Relaxed surfaces of MnV2Si6 (C222)

Miller indices refer to the conventional cell with roughly a = 4.5 Å, b = 7.8 Å, c = 6.3 Å. A slab's termination, or an adsorbate's site, needn't be the most stable one. Unless it was free, the lattice is the bulk crystal's, which may come from another functional.

A (001) slab (2 Mn, 12 Si and 4 V atoms, net moment 4.6 μB), relaxed in r2SCAN with the first 6 atoms held:
18
Lattice="4.4317 0 0 2.2159 3.8837 0 0 0 25.137" pbc="T T F"
Si 1.095 0.641 11.501
V 3.324 1.942 11.53
Si 5.553 3.243 11.501
Mn 2.216 0 13.607
Si 4.432 1.273 13.607
Si 2.216 2.611 13.607
Si 4.46 1.324 7.184
Si 2.188 2.56 7.184
Mn 2.216 0 7.434
Si 3.361 0.643 9.374
V 1.108 1.942 9.378
Si 3.287 3.241 9.374
Si 3.331 0.629 15.723
V 1.108 1.942 15.688
Si 3.317 3.254 15.723
V 3.324 1.942 17.801
Si 1.11 0.68 17.881
Si 5.537 3.204 17.881

A (131) slab (5 Mn, 30 Si and 10 V atoms, net moment 10.6 μB), relaxed in r2SCAN with the first 15 atoms held:
45
Lattice="7.7249 0 0 3.9112 6.688 0 0 0 23.7226" pbc="T T F"
Mn 5.182 0.7 10.101
Si 3.911 2.917 10.119
Si 10.365 5.171 10.083
Si 1.558 1.552 11.496
Si 7.996 3.791 11.519
V 6.756 6.029 11.517
V 11.431 6.492 11.847
Si 6.265 2.059 11.858
Si 5.009 4.264 11.856
Si 3.911 1.439 12.191
Mn 2.64 3.655 12.209
Si 9.094 5.872 12.227
Si 1.543 0.058 13.627
V 8.028 2.296 13.625
Si 6.74 4.507 13.604
Si 2.801 2.385 7.213
Si 9.284 4.559 7.325
V 4.116 0.096 7.383
Si 7.657 2.711 7.539
Si 6.196 4.998 7.551
V 1.173 0.574 7.677
Si 10.445 6.632 7.823
Si 5.157 2.21 7.931
Mn 3.887 4.409 8.14
Si 7.992 5.252 9.345
Si 2.832 0.848 9.421
V 9.302 3.068 9.428
Si 7.558 1.275 9.693
V 6.246 3.498 9.696
Si 5.02 5.802 9.744
Si 6.3 0.51 14.001
V 5.039 2.742 14.025
Si 3.717 5.003 13.956
Si 2.685 2.145 14.314
Si 9.08 4.398 14.258
Mn 7.81 6.61 14.255
V 5.488 5.274 15.683
Si 7.994 0.731 15.822
Si 6.728 3.059 15.803
V 10.152 5.645 15.999
Si 5.038 1.077 16.127
Si 3.748 3.552 16.124
Mn 9.075 2.886 16.249
Si 2.659 0.724 16.38
Si 7.815 5.209 16.454

A (201) slab (5 Mn, 30 Si and 10 V atoms, net moment 12.4 μB), relaxed in r2SCAN:
45
Lattice="7.7477 0 0 -3.8542 6.721 0 0 0 23.6486" pbc="T T F"
Si -2.126 6.535 7.231
Si 2.993 2.05 7.258
V 4.337 4.263 7.337
Si 0.563 2.329 7.451
Si 1.973 5.004 7.518
Mn 7.172 0.293 7.803
Si 5.437 2.048 7.835
Si -0.93 4.327 7.819
V 0.249 6.605 8.015
Si 3.011 3.466 9.301
V 1.755 1.243 9.41
Si 4.374 5.714 9.435
Si -0.619 1.833 9.677
Mn 0.676 4.108 9.709
Si 2.005 6.335 9.726
Si 4.168 1.379 10.008
V 5.447 3.574 10.046
Si -1.025 5.815 10.065
Si 0.442 0.487 11.482
Si 1.768 2.733 11.49
V 3.035 4.968 11.485
Mn 5.843 1.096 11.824
Si -0.607 3.336 11.824
Si 0.692 5.578 11.824
V 2.852 0.586 12.164
Si 4.148 2.828 12.167
Si -2.311 5.096 12.159
V 0.443 1.985 13.602
Si 1.752 4.206 13.584
Si 3.068 6.505 13.64
Si 4.55 0.373 13.923
Mn -0.575 4.833 13.939
Si 5.843 2.578 13.971
Si 2.833 2.119 14.213
V 4.15 4.343 14.239
Si -2.294 6.539 14.347
V 1.803 5.705 15.633
Si 6.871 1.217 15.814
Mn 4.485 1.849 15.846
Si 0.414 3.549 15.83
Si -0.443 6.404 16.13
Si -2.062 3.85 16.197
V 1.593 1.365 16.312
Si 2.924 3.609 16.417
Si 4.235 5.819 16.39

A (130) slab (10 Mn, 60 Si and 20 V atoms, net moment 13.4 μB), relaxed in r2SCAN:
90
Lattice="7.6989 0 0 0 12.6544 0 0 0 25.7395" pbc="T T F"
Si 2.594 10.432 7.191
Si 5.064 10.804 7.221
V 7.628 10.565 7.328
Si 7.01 8.434 8.309
Si 4.361 8.476 8.338
Si 3.242 12.604 8.327
Si 0.592 12.652 8.285
V 1.934 2.036 8.433
Si 4.501 2.082 8.355
Si 7.062 2.072 8.363
Si 0.521 6.333 8.393
Si 3.058 6.301 8.382
Mn 5.666 6.434 8.55
V 1.844 8.429 8.461
Mn 5.748 0.005 8.588
Si 1.29 4.275 9.34
Si 6.324 4.195 9.376
V 3.822 4.24 9.481
Si 6.37 10.505 9.494
Si 1.215 10.593 9.489
V 3.807 10.552 9.551
Si 0.599 2.109 10.555
Si 3.176 2.075 10.615
V 5.736 2.056 10.624
Si 6.999 6.329 10.616
Si 0.529 8.46 10.582
Si 7.063 12.632 10.593
Si 4.368 6.341 10.668
Mn 1.839 6.365 10.665
Si 3.125 8.433 10.655
V 5.68 8.418 10.654
Mn 1.882 12.624 10.677
Si 4.426 12.643 10.667
Si 2.512 4.217 11.681
Si 5.053 4.214 11.694
V 7.637 4.234 11.682
Si 2.508 10.537 11.785
Si 5.048 10.546 11.795
V 7.63 10.558 11.786
V 1.863 2.08 12.843
Si 4.415 2.101 12.833
Si 7.009 2.102 12.859
Si 0.535 6.315 12.865
Si 3.117 6.316 12.863
Mn 5.678 6.324 12.871
V 1.826 8.407 12.897
Si 4.379 8.429 12.88
Si 6.973 8.428 12.907
Si 0.572 12.643 12.876
Si 3.154 12.642 12.875
Mn 5.71 12.651 12.869
Si 6.341 4.219 13.945
Si 1.181 4.21 13.954
V 3.758 4.23 13.953
Si 6.335 10.541 14.046
Si 1.177 10.544 14.058
V 3.751 10.562 14.058
Mn 1.851 0.038 15.075
Si 4.389 0.002 15.123
Si 7.02 0.014 15.072
Si 0.565 2.106 15.085
V 5.708 2.091 15.085
Mn 1.807 6.297 15.063
Si 4.325 6.304 15.147
Si 6.962 6.316 15.072
Si 0.513 8.402 15.125
V 5.652 8.383 15.115
Si 3.16 2.133 15.158
Si 3.09 8.436 15.185
Si 5.018 4.178 16.246
V 7.581 4.225 16.188
Si 2.474 4.266 16.251
V 7.566 10.567 16.259
Si 5.064 10.523 16.363
Si 2.4 10.602 16.4
Mn 5.722 0.107 17.19
Mn 5.64 6.332 17.152
Si 3.168 0.006 17.347
V 1.845 2.102 17.278
V 1.755 8.363 17.307
Si 4.378 2.107 17.431
Si 7.027 2.148 17.401
Si 0.447 6.276 17.412
Si 4.326 8.4 17.376
Si 6.887 8.409 17.385
Si 0.631 12.628 17.358
Si 3.097 6.325 17.454
V 3.76 4.238 18.411
Si 1.095 4.105 18.549
Si 6.324 4.477 18.519

A (100) slab (10 Mn, 60 Si and 20 V atoms, net moment 21.7 μB), relaxed in r2SCAN:
90
Lattice="7.7673 0 0 0 12.6544 0 0 0 25.6653" pbc="T T F"
Si 4.509 8.274 7.316
Si 7.093 8.345 7.307
Si 0.674 10.637 7.307
Si 3.258 10.708 7.316
V 1.929 8.489 7.363
V 5.839 10.493 7.363
Si 2.23 0.052 8.166
Si 5.537 6.275 8.166
Si 5.326 0.068 8.298
Si 2.441 6.26 8.298
Mn 0.066 6.478 8.562
Mn 7.701 12.504 8.562
Si 3.277 2.055 9.228
Si 4.49 4.272 9.228
Si 0.593 2.086 9.328
Si 7.174 4.241 9.328
V 5.835 2.082 9.473
V 1.932 4.246 9.473
Si 3.276 8.407 9.489
Si 4.492 10.574 9.489
V 5.801 8.439 9.563
Si 0.645 8.469 9.594
V 1.967 10.542 9.563
Si 7.122 10.513 9.594
Si 1.26 0.009 10.565
Mn 3.863 0.003 10.617
Mn 3.904 6.324 10.617
Si 6.507 6.318 10.565
Si 1.304 6.351 10.619
Si 6.464 12.631 10.619
V 1.95 2.089 11.641
Si 7.148 2.098 11.617
Si 0.619 4.229 11.617
V 5.817 4.238 11.641
Si 4.509 2.112 11.66
Si 3.258 4.215 11.66
V 1.939 8.416 11.786
Si 4.518 8.442 11.785
Si 7.124 8.427 11.772
Si 3.249 10.539 11.785
Si 0.643 10.555 11.772
V 5.828 10.566 11.786
Si 2.559 0 12.833
Si 5.139 0 12.833
Mn 7.761 0 12.833
Mn 0.006 6.327 12.833
Si 2.628 6.327 12.833
Si 5.208 6.327 12.833
Si 0.643 2.099 13.894
Si 3.249 2.115 13.88
V 5.828 2.089 13.879
V 1.939 4.239 13.879
Si 4.518 4.212 13.88
Si 7.124 4.228 13.894
Si 0.619 8.426 14.048
Si 3.258 8.44 14.006
V 5.817 8.416 14.024
Si 4.509 10.542 14.006
V 1.95 10.566 14.024
Si 7.148 10.556 14.048
Si 6.464 0.024 15.047
Si 1.304 6.304 15.047
Mn 3.904 6.33 15.048
Mn 3.863 12.652 15.048
Si 6.507 6.336 15.1
Si 1.26 12.645 15.1
V 1.967 2.112 16.103
Si 7.122 2.142 16.071
Si 0.645 4.185 16.071
V 5.801 4.215 16.103
Si 4.492 2.08 16.176
Si 3.276 4.247 16.176
V 1.932 8.409 16.192
V 5.835 10.573 16.192
Si 7.174 8.413 16.337
Si 0.593 10.568 16.337
Si 4.49 8.382 16.437
Si 3.277 10.6 16.437
Mn 7.701 0.15 17.103
Mn 0.066 6.177 17.103
Si 2.441 6.395 17.367
Si 5.326 12.587 17.367
Si 5.537 6.38 17.499
Si 2.23 12.602 17.499
Si 3.258 1.947 18.35
V 5.839 2.162 18.302
V 1.929 4.165 18.302
Si 4.509 4.38 18.35
Si 0.674 2.018 18.359
Si 7.093 4.309 18.359
